Relaxed structures: Fm-3m Ag(100) on P21/c TaON(11-1)

10 cells of Ag(100) on 2 of TaON(11-1), with [01-3] along [101]; the film is strained by +1.8% and −2.2% in the plane and +0.3% along its normal. The learned potential PET-MAD placed the film on the substrate, for up to three pairs of terminations. DFT then relaxed up to 6 Å on each side of the interface, with the rest of the substrate held and the rest of the film rigid, and the same atoms of each slab alone.

The strained slab of Fm-3m Ag(100) alone (Ag60), relaxed in r2SCAN+rVV10:
60
Lattice="6.5438 0 0 -0.3362 12.6887 0 0 0 24" pbc="T T F"
Ag 3.315 0.641 6.913
Ag 0.664 1.91 6.913
Ag 4.557 3.178 6.913
Ag 1.906 4.447 6.913
Ag 5.798 5.716 6.913
Ag 3.147 6.985 6.913
Ag 0.496 8.254 6.913
Ag 4.389 9.523 6.913
Ag 1.738 10.792 6.913
Ag 5.63 12.06 6.913
Ag 1.369 0.005 8.925
Ag 5.262 1.274 8.925
Ag 2.611 2.543 8.925
Ag -0.04 3.811 8.925
Ag 3.852 5.08 8.925
Ag 1.201 6.349 8.925
Ag 5.094 7.618 8.925
Ag 2.443 8.887 8.925
Ag -0.208 10.156 8.925
Ag 3.684 11.425 8.925
Ag 3.317 0.639 10.978
Ag 0.666 1.908 10.978
Ag 4.558 3.177 10.978
Ag 1.907 4.446 10.978
Ag 5.8 5.715 10.978
Ag 3.149 6.984 10.978
Ag 0.498 8.252 10.978
Ag 4.39 9.521 10.978
Ag 1.739 10.79 10.978
Ag 5.632 12.059 10.978
Ag 1.371 0.005 13.023
Ag 5.264 1.274 13.023
Ag 2.613 2.543 13.023
Ag -0.038 3.811 13.023
Ag 3.855 5.08 13.023
Ag 1.203 6.349 13.023
Ag 5.096 7.618 13.023
Ag 2.445 8.887 13.023
Ag -0.206 10.156 13.023
Ag 3.687 11.425 13.023
Ag 3.314 0.635 15.075
Ag 0.663 1.904 15.075
Ag 4.556 3.173 15.075
Ag 1.904 4.442 15.075
Ag 5.797 5.711 15.075
Ag 3.146 6.98 15.075
Ag 0.495 8.248 15.075
Ag 4.388 9.517 15.075
Ag 1.736 10.786 15.075
Ag 5.629 12.055 15.075
Ag 1.367 0.003 17.087
Ag 5.26 1.271 17.087
Ag 2.609 2.54 17.087
Ag -0.042 3.809 17.087
Ag 3.85 5.078 17.087
Ag 1.199 6.347 17.087
Ag 5.092 7.616 17.087
Ag 2.441 8.885 17.087
Ag -0.21 10.153 17.087
Ag 3.682 11.422 17.087
